Relaxed surfaces of MgNb2Ru3 (P-3m1)

Miller indices refer to the conventional cell with roughly a = 4.5 Å, c = 5.5 Å. A slab's termination, or an adsorbate's site, needn't be the most stable one. Unless it was free, the lattice is the bulk crystal's, which may come from another functional.

A (0001) slab (2 Mg, 4 Nb and 6 Ru atoms), relaxed in r2SCAN with the first 6 atoms held:
12
Lattice="4.4194 0 0 -2.2097 3.8273 0 0 0 24.6952" pbc="T T F"
Mg 0 0 6.077
Ru 2.21 1.276 7.35
Nb 0 2.552 7.826
Ru 0 0 8.928
Nb 2.21 1.276 9.837
Ru 0 2.552 10.617
Mg 0 0 11.612
Ru 2.21 1.276 12.634
Nb 0 2.552 13.367
Ru 0 0 14.357
Nb 2.21 1.276 15.235
Ru 0 2.552 15.82

A (0001) slab (2 Mg, 4 Nb and 6 Ru atoms), relaxed in r2SCAN with the first 6 atoms held:
12
Lattice="4.4194 0 0 -2.2097 3.8273 0 0 0 24.6952" pbc="T T F"
Ru 0 2.552 6.434
Nb 2.21 1.276 7.021
Ru 0 0 7.895
Nb 0 2.552 8.878
Ru 2.21 1.276 9.657
Mg 0 0 10.617
Ru 0 2.552 11.623
Nb 2.21 1.276 12.422
Ru 0 0 13.307
Nb 0 2.552 14.415
Ru 2.21 1.276 14.899
Mg 0 0 16.164

A (0001) slab with O added as an adsorbate (6 Mg, 12 Nb, 1 O and 18 Ru atoms), relaxed in r2SCAN with the first 18 atoms held:
37
Lattice="0 7.6545 0 -6.629 3.8273 0 0 0 24.6952" pbc="T T F"
Ru -4.419 2.552 6.434
Ru 0 2.552 6.434
Ru -2.21 6.379 6.434
Nb -2.21 1.276 7.021
Nb -4.419 5.103 7.021
Nb 0 5.103 7.021
Ru 0 0 7.895
Ru -2.21 3.827 7.895
Ru -4.419 7.655 7.895
Nb -4.419 2.552 8.878
Nb 0 2.552 8.878
Nb -2.21 6.379 8.878
Ru -2.21 1.276 9.657
Ru -4.419 5.103 9.657
Ru 0 5.103 9.657
Mg 0 0 10.617
Mg -2.21 3.827 10.617
Mg -4.419 7.655 10.617
Ru -0.001 2.552 11.634
Ru -2.209 6.379 11.634
Ru -4.419 10.195 11.599
Nb -2.223 1.284 12.419
Nb -4.419 5.079 12.404
Nb -6.616 8.939 12.419
Ru -6.585 3.813 13.319
Ru -2.254 3.813 13.319
Ru -4.419 7.672 13.31
Nb -6.625 6.396 14.377
Nb -2.214 6.396 14.377
Nb -4.419 10.193 14.504
Ru -0.032 5.057 14.907
Ru -4.419 5.232 14.911
Ru -2.178 8.884 14.907
O -4.419 3.629 16.205
Mg -6.557 3.817 16.186
Mg -2.282 3.817 16.186
Mg -4.419 7.651 16.15

A (0001) slab with O added as an adsorbate (6 Mg, 12 Nb, 1 O and 18 Ru atoms), relaxed in r2SCAN with the first 18 atoms held:
37
Lattice="0 7.6545 0 -6.629 3.8273 0 0 0 24.6952" pbc="T T F"
Mg 0 0 6.077
Mg -2.21 3.827 6.077
Mg -4.419 7.655 6.077
Ru -2.21 1.276 7.35
Ru -4.419 5.103 7.35
Ru 0 5.103 7.35
Nb -4.419 2.552 7.826
Nb 0 2.552 7.826
Nb -2.21 6.379 7.826
Ru 0 0 8.928
Ru -2.21 3.827 8.928
Ru -4.419 7.655 8.928
Nb -2.21 1.276 9.837
Nb -4.419 5.103 9.837
Nb 0 5.103 9.837
Ru -4.419 2.552 10.617
Ru 0 2.552 10.617
Ru -2.21 6.379 10.617
Mg -6.627 3.83 11.606
Mg -2.211 3.825 11.606
Mg -4.406 7.647 11.616
Ru -2.205 1.274 12.637
Ru -4.416 5.1 12.637
Ru -6.608 8.918 12.581
Nb -0.001 2.571 13.355
Nb -2.161 6.351 13.363
Nb -4.437 10.197 13.355
Ru -2.19 3.851 14.321
Ru -0.011 7.626 14.321
Ru -4.403 7.645 14.359
Nb -4.402 5.148 15.223
Nb -2.24 8.893 15.223
Nb -6.584 8.904 15.394
Ru -0.012 2.446 15.804
Ru -4.334 2.614 15.804
Ru -2.228 6.39 15.903
O -0.784 5.556 16.995
